Relaxed surfaces of FeIr5 (Cmmm)

Miller indices refer to the conventional cell with roughly a = 3.9 Å, b = 11.5 Å, c = 3.8 Å. A slab's termination, or an adsorbate's site, needn't be the most stable one. Unless it was free, the lattice is the bulk crystal's, which may come from another functional.

A (131) slab (8 Fe and 40 Ir atoms), relaxed in r2SCAN:
48
Lattice="8.1077 0 0 -2.7147 9.3455 0 0 0 20.9627" pbc="T T F"
Ir 1.35 0.765 7.214
Ir 4.083 0.78 7.213
Ir 6.728 0.783 7.246
Fe -0.015 3.113 7.22
Ir 2.709 3.086 7.245
Ir 5.368 3.087 7.224
Ir 4.046 5.437 7.214
Ir -1.328 5.452 7.213
Ir 1.316 5.456 7.246
Ir -0.043 7.759 7.224
Fe 2.681 7.786 7.22
Ir 5.405 7.759 7.245
Ir 2.701 1.526 9.373
Fe 5.398 1.54 9.371
Ir -0.007 1.557 9.36
Ir 1.326 3.897 9.402
Ir 4.072 3.871 9.402
Ir 6.774 3.878 9.388
Fe -0.013 6.212 9.371
Ir 2.69 6.229 9.36
Ir 5.397 6.199 9.373
Ir -1.339 8.544 9.402
Ir 1.363 8.551 9.388
Ir 4.023 8.569 9.402
Ir 1.388 2.284 11.56
Ir 4.048 2.302 11.574
Ir 6.75 2.309 11.561
Ir 2.721 4.624 11.603
Fe 5.424 4.641 11.591
Ir 0.014 4.654 11.59
Ir -1.363 6.975 11.574
Ir 1.339 6.982 11.561
Ir 4.085 6.957 11.56
Ir -2.69 9.296 11.603
Fe 0.013 9.314 11.591
Ir 2.71 9.327 11.59
Ir 1.398 0.725 13.716
Ir 4.043 0.728 13.75
Ir 6.776 0.743 13.748
Ir 0.006 3.094 13.718
Fe 2.73 3.067 13.743
Ir 5.454 3.094 13.739
Ir -1.368 5.401 13.75
Ir 1.365 5.416 13.748
Ir 4.095 5.398 13.716
Fe 5.426 7.74 13.743
Ir 0.043 7.767 13.739
Ir 2.702 7.767 13.718

A (131) slab with H2O added as an adsorbate (8 Fe, 2 H, 40 Ir and 1 O atoms, net moment 0.3 μB), relaxed in r2SCAN with the first 24 atoms held:
51
Lattice="8.1077 0 0 -2.7147 9.3455 0 0 0 20.9627" pbc="T T F"
Ir 1.35 0.765 5.964
Ir 4.083 0.78 5.963
Ir 6.728 0.783 5.996
Fe -0.015 3.113 5.97
Ir 2.709 3.086 5.995
Ir 5.368 3.087 5.974
Ir 4.046 5.437 5.964
Ir -1.328 5.452 5.963
Ir 1.316 5.456 5.996
Ir -0.043 7.759 5.974
Fe 2.681 7.786 5.97
Ir 5.405 7.759 5.995
Ir 2.701 1.526 8.123
Fe 5.398 1.54 8.121
Ir -0.007 1.557 8.11
Ir 6.774 3.878 8.138
Fe -0.013 6.212 8.121
Ir 2.69 6.229 8.11
Ir 5.397 6.199 8.123
Ir 1.363 8.551 8.138
Ir 1.326 3.897 8.152
Ir 4.072 3.871 8.152
Ir -1.339 8.544 8.152
Ir 4.023 8.569 8.152
Ir 1.391 2.286 10.318
Ir 4.043 2.307 10.333
Ir 6.747 2.307 10.301
Fe 5.422 4.641 10.336
Ir 0.018 4.653 10.336
Ir -1.362 6.975 10.321
Ir 1.338 6.986 10.304
Ir 4.084 6.957 10.305
Ir -2.691 9.297 10.347
Fe 0.014 9.318 10.336
Ir 2.71 9.326 10.34
Ir 2.72 4.623 10.359
Ir 1.393 0.705 12.465
Ir 4.047 0.717 12.492
Ir 6.779 0.745 12.498
Ir -0.002 3.099 12.461
Ir 5.462 3.096 12.481
Ir -1.367 5.398 12.498
Ir 1.354 5.426 12.492
Ir 4.104 5.403 12.461
Fe 5.424 7.736 12.49
Ir 0.046 7.768 12.489
Ir 2.705 7.763 12.467
Fe 2.736 3.05 12.622
O 2.681 3.12 14.838
H 2.692 4.066 15.039
H 1.788 2.82 15.059

A (131) slab with H2O added as an adsorbate (8 Fe, 2 H, 40 Ir and 1 O atoms, net moment 0.4 μB), relaxed in r2SCAN with the first 24 atoms held:
51
Lattice="8.1077 0 0 -2.7147 9.3455 0 0 0 20.9627" pbc="T T F"
Ir 1.35 0.765 5.964
Ir 4.083 0.78 5.963
Ir 6.728 0.783 5.996
Fe -0.015 3.113 5.97
Ir 2.709 3.086 5.995
Ir 5.368 3.087 5.974
Ir 4.046 5.437 5.964
Ir -1.328 5.452 5.963
Ir 1.316 5.456 5.996
Ir -0.043 7.759 5.974
Fe 2.681 7.786 5.97
Ir 5.405 7.759 5.995
Ir 2.701 1.526 8.123
Fe 5.398 1.54 8.121
Ir -0.007 1.557 8.11
Ir 6.774 3.878 8.138
Fe -0.013 6.212 8.121
Ir 2.69 6.229 8.11
Ir 5.397 6.199 8.123
Ir 1.363 8.551 8.138
Ir 1.326 3.897 8.152
Ir 4.072 3.871 8.152
Ir -1.339 8.544 8.152
Ir 4.023 8.569 8.152
Ir 1.39 2.285 10.309
Ir 4.049 2.302 10.321
Ir 6.754 2.315 10.304
Fe 5.421 4.641 10.333
Ir -1.357 6.973 10.326
Ir 1.35 6.972 10.33
Ir 4.084 6.956 10.307
Ir -2.69 9.296 10.349
Fe 0.015 9.31 10.338
Ir 2.706 9.328 10.332
Ir 2.714 4.625 10.365
Ir 0.028 4.653 10.359
Ir 1.395 0.724 12.466
Ir 4.042 0.734 12.499
Ir 6.773 0.744 12.497
Ir -0.012 3.071 12.464
Fe 2.74 3.058 12.478
Ir 5.449 3.095 12.486
Ir -1.382 5.398 12.498
Ir 1.369 5.411 12.542
Ir 4.114 5.413 12.463
Fe 5.429 7.741 12.495
Ir 0.038 7.787 12.489
Ir 2.721 7.783 12.464
O 1.314 5.497 14.832
H 0.364 5.607 14.981
H 1.705 6.367 14.999

A (131) slab with NH3 added as an adsorbate (8 Fe, 3 H, 40 Ir and 1 N atoms, net moment 0.3 μB), relaxed in r2SCAN with the first 24 atoms held:
52
Lattice="8.1077 0 0 -2.7147 9.3455 0 0 0 20.9627" pbc="T T F"
Ir 1.35 0.765 5.964
Ir 4.083 0.78 5.963
Ir 6.728 0.783 5.996
Fe -0.015 3.113 5.97
Ir 2.709 3.086 5.995
Ir 5.368 3.087 5.974
Ir 4.046 5.437 5.964
Ir -1.328 5.452 5.963
Ir 1.316 5.456 5.996
Ir -0.043 7.759 5.974
Fe 2.681 7.786 5.97
Ir 5.405 7.759 5.995
Ir 2.701 1.526 8.123
Fe 5.398 1.54 8.121
Ir -0.007 1.557 8.11
Ir 6.774 3.878 8.138
Fe -0.013 6.212 8.121
Ir 2.69 6.229 8.11
Ir 5.397 6.199 8.123
Ir 1.363 8.551 8.138
Ir 1.326 3.897 8.152
Ir 4.072 3.871 8.152
Ir -1.339 8.544 8.152
Ir 4.023 8.569 8.152
Ir 1.385 2.288 10.306
Ir 4.049 2.298 10.323
Ir 6.747 2.3 10.309
Ir 2.721 4.631 10.345
Fe 5.427 4.642 10.332
Ir 0.02 4.662 10.333
Ir -1.356 6.973 10.321
Ir 1.359 6.99 10.331
Ir 4.079 6.963 10.324
Ir -2.692 9.293 10.349
Fe 0.017 9.313 10.338
Ir 2.714 9.314 10.352
Ir 1.392 0.729 12.468
Ir 4.026 0.746 12.498
Ir 6.792 0.776 12.491
Ir 0.007 3.104 12.467
Fe 2.726 3.069 12.492
Ir 5.459 3.1 12.486
Ir -1.37 5.404 12.495
Ir 1.361 5.402 12.493
Ir 4.102 5.36 12.46
Fe 5.443 7.73 12.461
Ir 0.016 7.78 12.485
Ir 2.687 7.779 12.561
N 2.762 7.711 14.707
H 3.315 6.914 15.007
H 1.818 7.612 15.065
H 3.168 8.564 15.075
